Relaxed surfaces of Sc4ZrN5 (Immm)

Miller indices refer to the conventional cell with roughly a = 3.2 Å, b = 4.5 Å, c = 16.0 Å. A slab's termination, or an adsorbate's site, needn't be the most stable one. Unless it was free, the lattice is the bulk crystal's, which may come from another functional.

A (010) slab with O added as an adsorbate (N40OSc32Zr8), relaxed in RPBE with the first 40 atoms held:
81
Lattice="6.4474 0 0 0 16.1256 0 0 0 21.827" pbc="T T F"
N 1.612 1.576 6.246
N 4.836 1.576 6.246
N 1.612 14.549 6.246
N 4.836 14.549 6.246
Sc 0 3.265 6.325
Sc 3.224 3.265 6.325
N 1.612 4.827 6.268
N 4.836 4.827 6.268
Sc 0 6.434 6.317
Sc 3.224 6.434 6.317
N 1.612 8.063 6.301
N 4.836 8.063 6.301
Sc 0 9.692 6.317
Sc 3.224 9.692 6.317
N 1.612 11.299 6.268
N 4.836 11.299 6.268
Sc 0 12.861 6.325
Sc 3.224 12.861 6.325
Zr 0 0 6.36
Zr 3.224 0 6.36
N 0 0 8.48
N 3.224 0 8.48
Sc 1.612 1.659 8.536
Sc 4.836 1.659 8.536
N 0 3.225 8.5
N 3.224 3.225 8.5
Sc 1.612 4.83 8.527
Sc 4.836 4.83 8.527
N 0 6.453 8.51
N 3.224 6.453 8.51
Zr 1.612 8.063 8.525
Zr 4.836 8.063 8.525
N 0 9.672 8.51
N 3.224 9.672 8.51
Sc 1.612 11.295 8.527
Sc 4.836 11.295 8.527
N 0 12.901 8.5
N 3.224 12.901 8.5
Sc 1.612 14.467 8.536
Sc 4.836 14.467 8.536
N 1.612 8.063 10.69
Zr 0 0 10.806
Zr 3.224 0 10.806
N 1.612 1.604 10.811
N 4.836 1.606 10.815
Sc 3.226 3.25 10.805
Sc 6.445 3.25 10.805
N 1.612 4.848 10.837
N 4.836 4.836 10.814
Sc 0.037 6.448 10.843
Sc 3.187 6.448 10.843
Sc 0.037 9.677 10.843
Sc 3.187 9.677 10.843
N 1.612 11.278 10.837
N 4.836 11.289 10.814
Sc 3.226 12.875 10.805
Sc 6.445 12.875 10.805
N 1.612 14.522 10.811
N 4.836 14.52 10.815
N 4.836 8.063 10.859
N 3.225 0 13.013
N 6.446 0 13.013
Sc 1.612 1.633 13.013
Sc 4.836 1.637 13.015
N 0.008 3.223 13.043
N 3.216 3.223 13.043
Sc 1.612 4.796 13.031
Sc 4.836 4.83 13.009
Zr 4.836 8.063 13.015
Sc 1.612 11.33 13.031
Sc 4.836 11.295 13.009
N 0.008 12.903 13.043
N 3.216 12.903 13.043
Sc 1.612 14.492 13.013
Sc 4.836 14.488 13.015
N 3.269 6.454 13.051
N 6.402 6.454 13.051
N 3.269 9.672 13.051
N 6.402 9.672 13.051
Zr 1.612 8.063 13.584
O 1.612 8.063 15.382

A (010) slab with O added as an adsorbate (N40OSc32Zr8), relaxed in RPBE with the first 40 atoms held:
81
Lattice="6.4474 0 0 0 16.1256 0 0 0 21.827" pbc="T T F"
N 1.612 1.576 6.246
N 4.836 1.576 6.246
N 1.612 14.549 6.246
N 4.836 14.549 6.246
Sc 0 3.265 6.325
Sc 3.224 3.265 6.325
N 1.612 4.827 6.268
N 4.836 4.827 6.268
Sc 0 6.434 6.317
Sc 3.224 6.434 6.317
N 1.612 8.063 6.301
N 4.836 8.063 6.301
Sc 0 9.692 6.317
Sc 3.224 9.692 6.317
N 1.612 11.299 6.268
N 4.836 11.299 6.268
Sc 0 12.861 6.325
Sc 3.224 12.861 6.325
Zr 0 0 6.36
Zr 3.224 0 6.36
N 0 0 8.48
N 3.224 0 8.48
Sc 1.612 1.659 8.536
Sc 4.836 1.659 8.536
N 0 3.225 8.5
N 3.224 3.225 8.5
Sc 1.612 4.83 8.527
Sc 4.836 4.83 8.527
N 0 6.453 8.51
N 3.224 6.453 8.51
Zr 1.612 8.063 8.525
Zr 4.836 8.063 8.525
N 0 9.672 8.51
N 3.224 9.672 8.51
Sc 1.612 11.295 8.527
Sc 4.836 11.295 8.527
N 0 12.901 8.5
N 3.224 12.901 8.5
Sc 1.612 14.467 8.536
Sc 4.836 14.467 8.536
Zr 0 0 10.8
Zr 3.224 0 10.797
N 1.61 1.6 10.802
N 4.837 1.6 10.802
Sc 0 3.237 10.785
Sc 3.224 3.254 10.797
N 1.631 4.828 10.802
N 4.816 4.828 10.802
Sc 0 6.444 10.828
N 1.61 8.063 10.845
N 4.838 8.063 10.845
Sc 0 9.681 10.828
N 1.631 11.297 10.802
N 4.816 11.297 10.802
Sc 0 12.889 10.785
Sc 3.224 12.872 10.797
N 1.61 14.525 10.802
N 4.837 14.525 10.802
Sc 3.224 6.464 10.869
Sc 3.224 9.662 10.869
N 0 6.279 12.902
N 0 9.847 12.902
N 0 0 13.006
N 3.224 0 13.003
Sc 1.614 1.632 13.005
Sc 4.833 1.632 13.005
N 0 3.203 13.027
N 3.224 3.196 13.034
Sc 1.593 4.794 12.984
Sc 4.854 4.794 12.984
Sc 1.593 11.331 12.984
Sc 4.854 11.331 12.984
N 0 12.923 13.027
N 3.224 12.929 13.034
Sc 1.614 14.494 13.005
Sc 4.833 14.494 13.005
N 3.224 6.504 13.139
N 3.224 9.621 13.139
Zr 1.519 8.063 13.293
Zr 4.929 8.063 13.293
O 0 8.063 14.691

A (105) slab with O added as an adsorbate (N40OSc32Zr8), relaxed in RPBE with the first 40 atoms held:
81
Lattice="9.1026 0 0 -2.2757 11.4 0 0 0 21.8893" pbc="T T F"
N 0 2.276 6.298
N 4.551 2.276 6.298
Sc 0 4.521 6.335
Sc 4.551 4.521 6.335
N 2.276 4.586 6.287
N 6.827 4.586 6.287
N 0 6.847 6.279
N 4.551 6.847 6.279
N 2.276 9.091 6.294
N 6.827 9.091 6.294
N 0 11.396 6.311
N 4.551 11.396 6.311
Sc 0 0.017 6.364
Sc 4.551 0.017 6.364
Sc 2.276 2.242 6.351
Sc 6.827 2.242 6.351
Zr 2.276 6.867 6.363
Zr 6.827 6.867 6.363
Sc 0 9.165 6.369
Sc 4.551 9.165 6.369
Sc 0 2.261 8.547
N 2.276 2.277 8.539
Sc 4.551 2.261 8.547
N 6.827 2.277 8.539
N 0 4.562 8.53
N 4.551 4.562 8.53
N 2.276 6.846 8.493
N 6.827 6.846 8.493
N 0 9.126 8.545
N 4.551 9.126 8.545
N -2.276 11.396 8.55
N 2.276 11.396 8.55
Sc 2.276 0.002 8.556
Sc 6.827 0.002 8.556
Zr 2.276 4.543 8.557
Zr 6.827 4.543 8.557
Sc 0 6.86 8.574
Sc 4.551 6.86 8.574
Sc 2.276 9.151 8.576
Sc 6.827 9.151 8.576
N 2.276 0.033 10.75
Zr 6.827 2.292 10.837
Sc 0.005 4.587 10.845
N 2.275 4.557 10.828
Sc 4.546 4.585 10.843
N 6.828 4.562 10.843
N 0.001 6.846 10.831
N 4.551 6.848 10.833
Sc 2.27 6.866 10.842
Sc 6.833 6.857 10.835
N 2.269 9.123 10.849
Sc 4.553 9.107 10.82
N 6.833 9.127 10.85
N 6.827 0.005 10.894
Zr 2.275 2.224 10.889
N 0.001 2.277 10.871
N 4.55 2.278 10.872
Sc -0.002 9.149 10.858
Sc -2.224 11.38 10.864
Sc 2.224 11.381 10.862
Sc 2.273 4.598 13.046
Sc 6.829 4.61 13.038
Sc 4.552 6.834 13.023
Sc 0 6.852 13.03
Sc 2.268 9.087 13.049
Sc 6.834 9.083 13.048
Zr 4.552 11.369 13.036
N 4.611 -0.001 13.098
N 9.042 0.001 13.1
Sc -0.009 2.326 13.082
N 2.276 2.331 13.055
Sc 4.559 2.326 13.082
N 6.826 2.275 13.073
N -0.004 4.565 13.077
N 4.556 4.571 13.075
N 2.281 6.844 13.051
N 6.821 6.846 13.057
N 0 9.092 13.073
N 4.551 9.141 13.074
Zr -0.001 11.379 13.609
O 2.277 0.027 15.409

A (105) slab with O added as an adsorbate (N40OSc32Zr8), relaxed in RPBE with the first 40 atoms held:
81
Lattice="9.1026 0 0 -2.2757 11.4 0 0 0 21.8893" pbc="T T F"
N 0 2.276 6.298
N 4.551 2.276 6.298
Sc 0 4.521 6.335
Sc 4.551 4.521 6.335
N 2.276 4.586 6.287
N 6.827 4.586 6.287
N 0 6.847 6.279
N 4.551 6.847 6.279
N 2.276 9.091 6.294
N 6.827 9.091 6.294
N 0 11.396 6.311
N 4.551 11.396 6.311
Sc 0 0.017 6.364
Sc 4.551 0.017 6.364
Sc 2.276 2.242 6.351
Sc 6.827 2.242 6.351
Zr 2.276 6.867 6.363
Zr 6.827 6.867 6.363
Sc 0 9.165 6.369
Sc 4.551 9.165 6.369
Sc 0 2.261 8.547
N 2.276 2.277 8.539
Sc 4.551 2.261 8.547
N 6.827 2.277 8.539
N 0 4.562 8.53
N 4.551 4.562 8.53
N 2.276 6.846 8.493
N 6.827 6.846 8.493
N 0 9.126 8.545
N 4.551 9.126 8.545
N -2.276 11.396 8.55
N 2.276 11.396 8.55
Sc 2.276 0.002 8.556
Sc 6.827 0.002 8.556
Zr 2.276 4.543 8.557
Zr 6.827 4.543 8.557
Sc 0 6.86 8.574
Sc 4.551 6.86 8.574
Sc 2.276 9.151 8.576
Sc 6.827 9.151 8.576
N 0.012 2.272 10.834
N 4.576 2.284 10.848
N 2.273 4.576 10.815
Sc 4.563 4.588 10.835
N 0 6.849 10.845
N 4.551 6.848 10.831
Sc 6.838 6.847 10.836
Sc 2.265 6.864 10.842
Sc -0.009 9.132 10.847
N 2.259 9.127 10.849
Sc 4.54 9.096 10.806
N 6.828 9.102 10.826
Sc -2.256 11.387 10.838
Sc 2.234 11.393 10.846
N 2.264 0.024 10.869
N 6.797 0.003 10.876
Zr 2.251 2.257 10.869
Zr 6.867 2.293 10.862
Sc 0.01 4.559 10.875
N 6.845 4.552 10.856
N 2.392 2.425 12.939
N 6.684 11.292 12.949
Sc 4.566 2.348 13.048
Sc 2.286 4.612 13.028
Sc -0.003 6.83 13.04
Sc 4.556 6.829 13.02
Sc 2.256 9.095 13.041
Sc 6.807 9.079 13.011
Zr 4.546 11.361 13.013
N 4.521 0.009 13.133
N 6.852 2.245 13.1
N 0.022 4.576 13.121
N 4.578 4.586 13.07
Sc 6.859 4.591 13.057
N 6.828 6.837 13.062
N 2.274 6.864 13.053
N 4.524 9.135 13.073
N -0.023 9.168 13.124
Zr 2.213 0.035 13.343
Sc 0.123 2.194 13.391
O 1.266 1.027 14.756
